Relaxed surfaces of W2NP (P-6m2)

Miller indices refer to the conventional cell with roughly a = 3.1 Å, c = 6.0 Å. A slab's termination, or an adsorbate's site, needn't be the most stable one. Unless it was free, the lattice is the bulk crystal's, which may come from another functional.

A (10-11) slab (7 N, 7 P and 14 W atoms), relaxed in r2SCAN with the first 12 atoms held:
28
Lattice="3.0158 0 0 1.5079 6.7168 0 0 0 30.5162" pbc="T T F"
W 3.016 2.398 12.182
P 1.508 0.481 12.318
W 3.016 4.942 13.256
N 1.508 3.332 13.521
W 1.508 1.383 14.589
P 1.508 6.182 14.724
W 1.508 3.926 15.662
N 3.016 2.316 15.927
W 3.016 0.367 16.995
P 3.016 5.167 17.131
W 3.016 2.911 18.068
N 1.508 1.3 18.334
P 1.508 2.492 7.285
W 3.015 4.358 7.618
W 1.507 0.304 8.522
N 1.507 5.433 8.713
W 1.508 3.44 9.695
P 3.015 1.561 9.871
W 1.508 6.018 10.831
N 3.016 4.392 11.108
W 3.015 6.002 19.357
P 1.508 4.111 19.576
W 1.507 1.896 20.484
N 3.015 0.374 20.575
W 1.507 4.67 21.847
P 3.015 2.919 22.437
W 3.015 0.59 22.581
N 3.015 5.935 22.757

A (10-12) slab (7 N, 7 P and 14 W atoms), relaxed in r2SCAN with the first 12 atoms held:
28
Lattice="3.0158 0 0 0 8.0981 0 0 0 27.155" pbc="T T F"
N 0 2.483 11.362
P 1.508 6.532 11.362
W 1.508 4.099 11.587
W 0 0.305 11.802
N 1.508 0.798 13.357
P 0 4.847 13.357
W 0 2.414 13.582
W 1.508 6.718 13.798
P 1.508 3.162 15.353
N 0 7.211 15.353
W 1.508 0.73 15.578
W 0 5.033 15.793
P 1.508 1.88 7.206
N 0 5.818 7.534
W 1.508 7.333 7.734
W 0 3.653 7.893
P 0 0.203 9.331
N 1.508 4.183 9.39
W 0 5.848 9.607
W 1.508 2.052 9.734
P 0 1.358 17.349
N 1.508 5.568 17.36
W 0 7.094 17.709
W 1.508 3.263 17.754
N 0 3.838 19.224
W 1.508 5.452 19.422
W 0 1.615 19.62
P 1.508 7.836 19.898

A (20-23) slab (10 N, 10 P and 20 W atoms), relaxed in r2SCAN with the first 16 atoms held:
40
Lattice="3.0158 0 0 1.5079 14.6482 0 0 0 25.2247" pbc="T T F"
P 1.508 7.377 10.68
W 3.016 9.291 10.861
N 3.016 3.366 11.232
W 1.508 4.998 11.235
P 3.016 14.003 11.783
W 3.016 1.268 11.965
N 1.508 9.991 12.335
W 3.016 11.623 12.338
P 3.016 5.98 12.887
W 1.508 7.894 13.068
N 1.508 1.969 13.438
W 3.016 3.601 13.441
P 1.508 12.606 13.99
W 3.016 14.519 14.171
N 3.016 8.594 14.542
W 1.508 10.226 14.545
P 1.508 2.052 7.169
W 3.016 3.868 7.792
N 1.508 12.719 8.099
W 3.016 14.245 8.094
P 3.016 8.825 8.346
W 1.508 10.665 8.788
N 1.508 4.786 9.01
W 3.016 6.384 9.105
P 3.016 0.776 9.533
W 1.508 2.669 9.686
N 3.016 11.354 10.18
W 1.508 13.059 10.161
P 1.508 4.52 15.085
W 3.016 6.399 15.237
N 3.016 0.751 15.542
W 1.508 2.257 15.695
W 1.508 12.939 16.344
N 1.508 7.136 16.628
W 3.016 8.724 16.574
P 3.016 11.073 16.625
W 1.508 5.022 17.321
N 3.016 14.033 17.496
W 3.016 0.796 17.564
P 3.016 3.215 17.818

A (0001) slab (6 N, 6 P and 12 W atoms), relaxed in r2SCAN:
24
Lattice="3.0158 0 0 0 5.2235 0 0 0 33.3047" pbc="T T F"
N 1.508 4.231 7.688
W 0 5.194 8.666
W 1.508 2.659 8.848
P 0 1.707 10.462
P 1.508 4.413 10.477
W 1.508 2.632 12.136
W 0 5.221 12.199
N 1.508 4.332 13.546
N 0 1.779 13.554
W 0 0.02 14.914
W 1.508 2.618 14.94
P 1.508 4.363 16.64
P 0 1.751 16.664
W 0 0.007 18.365
W 1.508 2.632 18.391
N 0 1.72 19.759
N 1.508 4.391 19.751
W 1.508 2.609 21.106
W 0 0.021 21.169
P 0 1.801 22.827
P 1.508 4.319 22.843
W 0 0.048 24.457
W 1.508 2.583 24.638
N 0 1.619 25.617
